Relaxed structures from a DFT study of an adlayer of atomic C on Si-terminated TiSi(210) (axes b < c < a)

They can include metastable forms and reference structures, such as a clean host or a free molecule. Learned potentials proposed many of the starting structures, and made any amorphous part.

A slab (8 C, 32 Si and 32 Ti atoms), relaxed in rev-vdW-DF2 with the first 36 atoms held:
72
Lattice="10.9641 0 0 -4.5495 8.8918 0 0 0 22.5" pbc="T T F"
Si -0.157 1.901 6
Si 4.657 3.206 6
Si -2.432 6.347 6
Si 2.382 7.652 6
Ti 2.087 3.151 6.142
Ti 6.984 4.295 6.142
Ti -0.188 7.597 6.142
Ti 4.709 8.741 6.142
Ti 1.447 0.019 6.636
Ti 6.344 1.162 6.636
Ti -0.828 4.465 6.636
Ti 4.069 5.608 6.636
Si 3.774 1.107 6.778
Si 8.588 2.413 6.778
Si 1.499 5.553 6.778
Si 6.313 6.859 6.778
Si 8.401 0.67 8.426
Si 2.251 1.975 8.426
Si 6.126 5.116 8.426
Si -0.024 6.421 8.426
Ti -0.319 1.92 8.568
Ti 4.578 3.064 8.568
Ti -2.594 6.366 8.568
Ti 2.303 7.51 8.568
Ti 7.73 3.234 9.062
Ti 1.663 4.377 9.062
Ti 5.455 7.68 9.062
Ti -0.612 8.823 9.062
Si 6.182 1.181 9.204
Si -0.907 4.322 9.204
Si 3.907 5.627 9.204
Si -3.182 8.768 9.204
Si -0.155 0.744 10.852
Si 3.72 3.885 10.852
Si -2.43 5.19 10.852
Si 1.445 8.331 10.852
Ti 8.199 0.66 11.006
Ti 2.144 1.805 11.039
Ti 5.96 5.146 11.012
Ti -0.075 6.26 11.051
Ti 5.316 2.014 11.488
Ti -0.775 3.112 11.533
Si 7.608 3.124 11.54
Ti 3.065 6.41 11.511
Si 5.328 7.561 11.517
Si 1.519 4.343 11.601
Ti -3.091 7.614 11.652
Si -0.805 8.797 11.709
Ti 10.507 0.847 13.334
Si 3.751 8.178 13.313
Si 1.451 2.734 13.445
Ti 3.819 3.91 13.39
Ti -2.202 4.733 13.379
Si 6.352 4.099 13.456
C 5.566 2.42 13.637
Si -0.789 6.939 13.587
Ti 1.068 8.773 13.613
C 9.48 2.712 13.728
Ti 5.677 6.498 13.743
Ti 7.666 1.828 13.756
Ti 1.314 5.51 13.841
C 3.42 6.191 13.789
C -3.82 8.162 13.809
Ti 2.47 0.47 13.898
C 2.887 2.428 14.538
C 7.19 5.316 14.616
C 7.358 0.096 14.734
Si -0.267 3.612 14.768
Si -2.883 6.916 14.821
C 0.664 7.157 14.754
Si 4.501 1.832 15.1
Si 2.402 7.308 15.459

A slab (8 C, 32 Si and 32 Ti atoms), relaxed in rev-vdW-DF2 with the first 36 atoms held:
72
Lattice="10.9641 0 0 -4.5495 8.8918 0 0 0 22.5" pbc="T T F"
Si -0.157 1.901 6
Si 4.657 3.206 6
Si -2.432 6.347 6
Si 2.382 7.652 6
Ti 2.087 3.151 6.142
Ti 6.984 4.295 6.142
Ti -0.188 7.597 6.142
Ti 4.709 8.741 6.142
Ti 1.447 0.019 6.636
Ti 6.344 1.162 6.636
Ti -0.828 4.465 6.636
Ti 4.069 5.608 6.636
Si 3.774 1.107 6.778
Si 8.588 2.413 6.778
Si 1.499 5.553 6.778
Si 6.313 6.859 6.778
Si 8.401 0.67 8.426
Si 2.251 1.975 8.426
Si 6.126 5.116 8.426
Si -0.024 6.421 8.426
Ti -0.319 1.92 8.568
Ti 4.578 3.064 8.568
Ti -2.594 6.366 8.568
Ti 2.303 7.51 8.568
Ti 7.73 3.234 9.062
Ti 1.663 4.377 9.062
Ti 5.455 7.68 9.062
Ti -0.612 8.823 9.062
Si 6.182 1.181 9.204
Si -0.907 4.322 9.204
Si 3.907 5.627 9.204
Si -3.182 8.768 9.204
Si -0.155 0.744 10.852
Si 3.72 3.885 10.852
Si -2.43 5.19 10.852
Si 1.445 8.331 10.852
Ti 8.223 0.692 10.953
Ti 2.181 1.84 11.029
Ti 5.936 5.196 11.057
Ti -0.154 6.26 11.084
Ti -0.764 3.131 11.444
Ti 3.049 6.482 11.522
Ti 5.332 2.029 11.603
Si 7.646 3.063 11.557
Si 5.322 7.632 11.639
Si -0.756 8.776 11.556
Si 1.465 4.385 11.659
Ti -3.071 7.499 11.692
C 6.893 5.837 13.002
Ti -2.283 4.831 13.312
Si 6.207 4.087 13.428
Ti 1.393 8.382 13.381
Si 4.018 8.674 13.394
Ti 0.13 0.379 13.466
Si 1.354 2.653 13.505
Ti 3.313 4.273 13.532
Si -1.049 7.158 13.569
Ti 3.276 1.011 13.725
C 3.154 7.033 13.681
Ti 7.588 1.996 13.826
C 5.471 1.526 13.87
Ti 0.372 5.076 13.915
C -2.546 8.286 13.891
Ti 5.114 6.375 14.011
Si -0.937 2.855 14.347
C 9.366 1.124 14.453
Si -3.485 6.858 14.616
C 0.478 7.017 14.591
C 2.804 2.687 14.721
C 4.961 4.493 14.744
Si 4.623 2.723 15.23
Si 2.145 6.417 15.157

A slab (8 C, 32 Si and 32 Ti atoms), relaxed in rev-vdW-DF2 with the first 36 atoms held:
72
Lattice="10.9641 0 0 -4.5495 8.8918 0 0 0 22.5" pbc="T T F"
Si -0.157 1.901 6
Si 4.657 3.206 6
Si -2.432 6.347 6
Si 2.382 7.652 6
Ti 2.087 3.151 6.142
Ti 6.984 4.295 6.142
Ti -0.188 7.597 6.142
Ti 4.709 8.741 6.142
Ti 1.447 0.019 6.636
Ti 6.344 1.162 6.636
Ti -0.828 4.465 6.636
Ti 4.069 5.608 6.636
Si 3.774 1.107 6.778
Si 8.588 2.413 6.778
Si 1.499 5.553 6.778
Si 6.313 6.859 6.778
Si 8.401 0.67 8.426
Si 2.251 1.975 8.426
Si 6.126 5.116 8.426
Si -0.024 6.421 8.426
Ti -0.319 1.92 8.568
Ti 4.578 3.064 8.568
Ti -2.594 6.366 8.568
Ti 2.303 7.51 8.568
Ti 7.73 3.234 9.062
Ti 1.663 4.377 9.062
Ti 5.455 7.68 9.062
Ti -0.612 8.823 9.062
Si 6.182 1.181 9.204
Si -0.907 4.322 9.204
Si 3.907 5.627 9.204
Si -3.182 8.768 9.204
Si -0.155 0.744 10.852
Si 3.72 3.885 10.852
Si -2.43 5.19 10.852
Si 1.445 8.331 10.852
Ti 2.178 1.781 11.027
Ti 5.92 5.157 11.004
Ti -0.085 6.227 10.997
Ti 8.231 0.738 11.086
Ti 5.321 2.009 11.462
Si 7.568 3.178 11.533
Ti -3.028 7.589 11.471
Si 1.464 4.256 11.618
Ti 2.972 6.347 11.611
Si -0.729 8.788 11.563
Ti -0.817 3.184 11.651
Si 5.28 7.553 11.663
Ti -2.624 5.323 13.35
Ti 3.651 3.578 13.361
Si 6.13 4.026 13.418
Si -0.723 7.104 13.406
Ti 5.713 0.038 13.517
Ti -0.065 0.261 13.482
Si 1.389 2.45 13.557
Ti 2.833 0.522 13.725
C 5.702 2.252 13.747
C -1.368 3.819 13.738
C 3.001 5.426 13.678
C -2.557 7.501 13.689
Si 3.854 8.666 13.685
Ti 8.043 2.253 13.772
Ti 4.963 6.229 13.84
Ti 0.605 5.035 13.874
C 0.736 7.041 14.544
C 6.673 5.345 14.61
C 9.395 1.035 14.707
C 2.886 2.255 14.711
Si 2.533 6.881 14.682
Si -0.573 2.587 14.874
Si 7.159 7.063 15.039
Si 4.582 1.791 15.274

A slab (10 C, 32 Si and 32 Ti atoms), relaxed in rev-vdW-DF2 with the first 36 atoms held:
74
Lattice="10.9641 0 0 -4.5495 8.8918 0 0 0 22.5" pbc="T T F"
Si -0.157 1.901 6
Si 4.657 3.206 6
Si -2.432 6.347 6
Si 2.382 7.652 6
Ti 2.087 3.151 6.142
Ti 6.984 4.295 6.142
Ti -0.188 7.597 6.142
Ti 4.709 8.741 6.142
Ti 1.447 0.019 6.636
Ti 6.344 1.162 6.636
Ti -0.828 4.465 6.636
Ti 4.069 5.608 6.636
Si 3.774 1.107 6.778
Si 8.588 2.413 6.778
Si 1.499 5.553 6.778
Si 6.313 6.859 6.778
Si 8.401 0.67 8.426
Si 2.251 1.975 8.426
Si 6.126 5.116 8.426
Si -0.024 6.421 8.426
Ti -0.319 1.92 8.568
Ti 4.578 3.064 8.568
Ti -2.594 6.366 8.568
Ti 2.303 7.51 8.568
Ti 7.73 3.234 9.062
Ti 1.663 4.377 9.062
Ti 5.455 7.68 9.062
Ti -0.612 8.823 9.062
Si 6.182 1.181 9.204
Si -0.907 4.322 9.204
Si 3.907 5.627 9.204
Si -3.182 8.768 9.204
Si -0.155 0.744 10.852
Si 3.72 3.885 10.852
Si -2.43 5.19 10.852
Si 1.445 8.331 10.852
Ti 8.243 0.651 11.006
Ti 2.191 1.825 10.993
Ti 5.935 5.08 11.051
Ti -0.094 6.26 11.131
Ti 5.322 1.99 11.498
Si 7.578 3.082 11.486
Si -0.71 8.829 11.509
Ti -0.811 3.142 11.577
Ti 2.988 6.434 11.571
Ti -2.912 7.632 11.562
Si 1.454 4.322 11.727
Si 5.435 7.518 11.695
C 0.791 6.292 13.052
Ti 8.167 4.928 13.343
Ti 1.429 8.464 13.296
Si 1.3 2.494 13.494
Si 5.952 3.638 13.513
Si -0.892 7.29 13.533
Si 3.999 8.434 13.464
C 5.603 1.701 13.627
C -1.587 3.414 13.553
C -2.484 8.332 13.637
Ti 0.065 0.088 13.689
Ti 3.403 1.038 13.702
Ti 7.846 1.932 13.679
Ti 3.217 4.342 13.697
C 3.287 6.731 13.742
Ti 5.335 6.167 14.052
Ti -0.152 4.753 14.223
C 9.262 0.814 14.618
C 2.676 2.667 14.719
C -1.63 5.978 14.777
Si 1.769 6.374 14.788
Si -0.781 2.342 14.944
C 4.865 4.404 14.871
Si -3.044 7.103 14.928
C 6.229 7.431 15.21
Si 4.266 2.809 15.636

A slab (10 C, 32 Si and 32 Ti atoms), relaxed in rev-vdW-DF2 with the first 36 atoms held:
74
Lattice="10.9641 0 0 -4.5495 8.8918 0 0 0 22.5" pbc="T T F"
Si -0.157 1.901 6
Si 4.657 3.206 6
Si -2.432 6.347 6
Si 2.382 7.652 6
Ti 2.087 3.151 6.142
Ti 6.984 4.295 6.142
Ti -0.188 7.597 6.142
Ti 4.709 8.741 6.142
Ti 1.447 0.019 6.636
Ti 6.344 1.162 6.636
Ti -0.828 4.465 6.636
Ti 4.069 5.608 6.636
Si 3.774 1.107 6.778
Si 8.588 2.413 6.778
Si 1.499 5.553 6.778
Si 6.313 6.859 6.778
Si 8.401 0.67 8.426
Si 2.251 1.975 8.426
Si 6.126 5.116 8.426
Si -0.024 6.421 8.426
Ti -0.319 1.92 8.568
Ti 4.578 3.064 8.568
Ti -2.594 6.366 8.568
Ti 2.303 7.51 8.568
Ti 7.73 3.234 9.062
Ti 1.663 4.377 9.062
Ti 5.455 7.68 9.062
Ti -0.612 8.823 9.062
Si 6.182 1.181 9.204
Si -0.907 4.322 9.204
Si 3.907 5.627 9.204
Si -3.182 8.768 9.204
Si -0.155 0.744 10.852
Si 3.72 3.885 10.852
Si -2.43 5.19 10.852
Si 1.445 8.331 10.852
Ti 8.238 0.664 10.989
Ti 2.163 1.85 11.001
Ti 5.929 5.095 11.054
Ti -0.12 6.297 11.188
Ti 5.321 1.985 11.492
Si 7.564 3.087 11.483
Ti 3.087 6.465 11.46
Ti -2.94 7.623 11.534
Si -0.752 8.855 11.536
Ti -0.816 3.174 11.587
Si 1.46 4.397 11.699
Si 5.444 7.539 11.688
Ti 1.447 8.456 13.283
Si 1.246 2.535 13.414
Ti 8.058 4.916 13.36
Si 3.984 8.438 13.429
C -1.617 3.447 13.541
C 0.47 6.636 13.492
Si -1.26 7.127 13.487
C 5.583 1.679 13.636
Si 5.879 3.597 13.602
C 3.199 6.741 13.641
Ti 0.044 0.107 13.701
Ti 3.368 1.159 13.715
Ti 7.833 1.942 13.678
Ti 3.164 4.413 13.651
Ti 5.284 6.195 14.004
C -2.419 8.457 14.009
Ti -0.282 4.853 14.362
C 9.251 0.832 14.589
C 2.575 2.775 14.673
Si -0.79 2.366 14.913
C 4.78 4.463 14.872
C -1.922 5.85 14.886
Si 1.779 6.423 14.858
Si -3.171 7.141 15.096
C 6.087 7.475 15.202
Si 4.062 2.973 15.741

A slab (10 C, 32 Si and 32 Ti atoms), relaxed in rev-vdW-DF2 with the first 36 atoms held:
74
Lattice="10.9641 0 0 -4.5495 8.8918 0 0 0 22.5" pbc="T T F"
Si -0.157 1.901 6
Si 4.657 3.206 6
Si -2.432 6.347 6
Si 2.382 7.652 6
Ti 2.087 3.151 6.142
Ti 6.984 4.295 6.142
Ti -0.188 7.597 6.142
Ti 4.709 8.741 6.142
Ti 1.447 0.019 6.636
Ti 6.344 1.162 6.636
Ti -0.828 4.465 6.636
Ti 4.069 5.608 6.636
Si 3.774 1.107 6.778
Si 8.588 2.413 6.778
Si 1.499 5.553 6.778
Si 6.313 6.859 6.778
Si 8.401 0.67 8.426
Si 2.251 1.975 8.426
Si 6.126 5.116 8.426
Si -0.024 6.421 8.426
Ti -0.319 1.92 8.568
Ti 4.578 3.064 8.568
Ti -2.594 6.366 8.568
Ti 2.303 7.51 8.568
Ti 7.73 3.234 9.062
Ti 1.663 4.377 9.062
Ti 5.455 7.68 9.062
Ti -0.612 8.823 9.062
Si 6.182 1.181 9.204
Si -0.907 4.322 9.204
Si 3.907 5.627 9.204
Si -3.182 8.768 9.204
Si -0.155 0.744 10.852
Si 3.72 3.885 10.852
Si -2.43 5.19 10.852
Si 1.445 8.331 10.852
Ti 8.232 0.683 10.987
Ti 2.18 1.82 10.984
Ti 5.94 5.118 11.002
Ti -0.134 6.249 11.118
Ti 5.333 2.017 11.483
Si 7.59 3.119 11.495
Ti -0.795 3.156 11.527
Ti -2.93 7.612 11.495
Ti 3.023 6.465 11.588
Si -0.703 8.842 11.597
Si 5.42 7.529 11.697
Si 1.494 4.358 11.854
Ti 8.196 5.057 13.324
Ti 1.555 8.746 13.257
Si 5.954 3.803 13.375
Si 1.438 2.425 13.499
C -1.544 3.442 13.471
Si -0.84 7.096 13.545
Si 4.032 8.529 13.475
C 5.614 1.929 13.647
C -2.451 8.065 13.561
Ti 7.915 2.042 13.704
Ti -4.408 8.884 13.744
C 3.073 6.948 13.845
Ti 3.555 0.792 14.041
Ti 5.168 6.223 14.006
Ti 2.847 4.585 14.221
Ti -0.165 4.715 14.154
C 9.335 0.878 14.625
C 0.306 8.119 14.691
C 2.785 2.592 14.757
C 4.795 4.473 14.794
Si -0.666 2.374 14.874
Si 1.491 6.717 14.888
C -1.63 5.826 14.953
Si -2.935 7.067 15.114
C 6.295 7.31 15.148
Si 4.549 2.737 15.342

A slab (32 Si and 32 Ti atoms), relaxed in rev-vdW-DF2 with the first 36 atoms held:
64
Lattice="10.9641 0 0 -4.5495 8.8918 0 0 0 22.5" pbc="T T F"
Si -0.157 1.901 6
Si 4.657 3.206 6
Si -2.432 6.347 6
Si 2.382 7.652 6
Ti 2.087 3.151 6.142
Ti 6.984 4.295 6.142
Ti -0.188 7.597 6.142
Ti 4.709 8.741 6.142
Ti 1.447 0.019 6.636
Ti 6.344 1.162 6.636
Ti -0.828 4.465 6.636
Ti 4.069 5.608 6.636
Si 3.774 1.107 6.778
Si 8.588 2.413 6.778
Si 1.499 5.553 6.778
Si 6.313 6.859 6.778
Si 8.401 0.67 8.426
Si 2.251 1.975 8.426
Si 6.126 5.116 8.426
Si -0.024 6.421 8.426
Ti -0.319 1.92 8.568
Ti 4.578 3.064 8.568
Ti -2.594 6.366 8.568
Ti 2.303 7.51 8.568
Ti 7.73 3.234 9.062
Ti 1.663 4.377 9.062
Ti 5.455 7.68 9.062
Ti -0.612 8.823 9.062
Si 6.182 1.181 9.204
Si -0.907 4.322 9.204
Si 3.907 5.627 9.204
Si -3.182 8.768 9.204
Si -0.155 0.744 10.852
Si 3.72 3.885 10.852
Si -2.43 5.19 10.852
Si 1.445 8.331 10.852
Ti 8.229 0.699 11.039
Ti 2.174 1.818 11.039
Ti 5.953 5.144 11.039
Ti -0.1 6.264 11.04
Ti 5.317 1.998 11.509
Ti -0.75 3.141 11.508
Ti 3.042 6.443 11.509
Ti -3.025 7.588 11.509
Si 7.618 3.14 11.629
Si 1.521 4.341 11.627
Si 5.343 7.585 11.629
Si -0.754 8.786 11.627
Ti -0.213 0.626 13.354
Ti 3.59 3.91 13.354
Ti -2.488 5.073 13.354
Ti 1.315 8.357 13.354
Si 1.307 2.72 13.526
Si 6.177 3.915 13.527
Si -0.968 7.166 13.527
Si 3.901 8.361 13.526
Ti 2.939 0.822 13.771
Ti 7.867 1.903 13.77
Ti 0.664 5.268 13.771
Ti 5.592 6.349 13.77
Si 5.237 1.832 14.187
Si -0.936 3.179 14.185
Si 2.963 6.277 14.185
Si -3.21 7.625 14.186
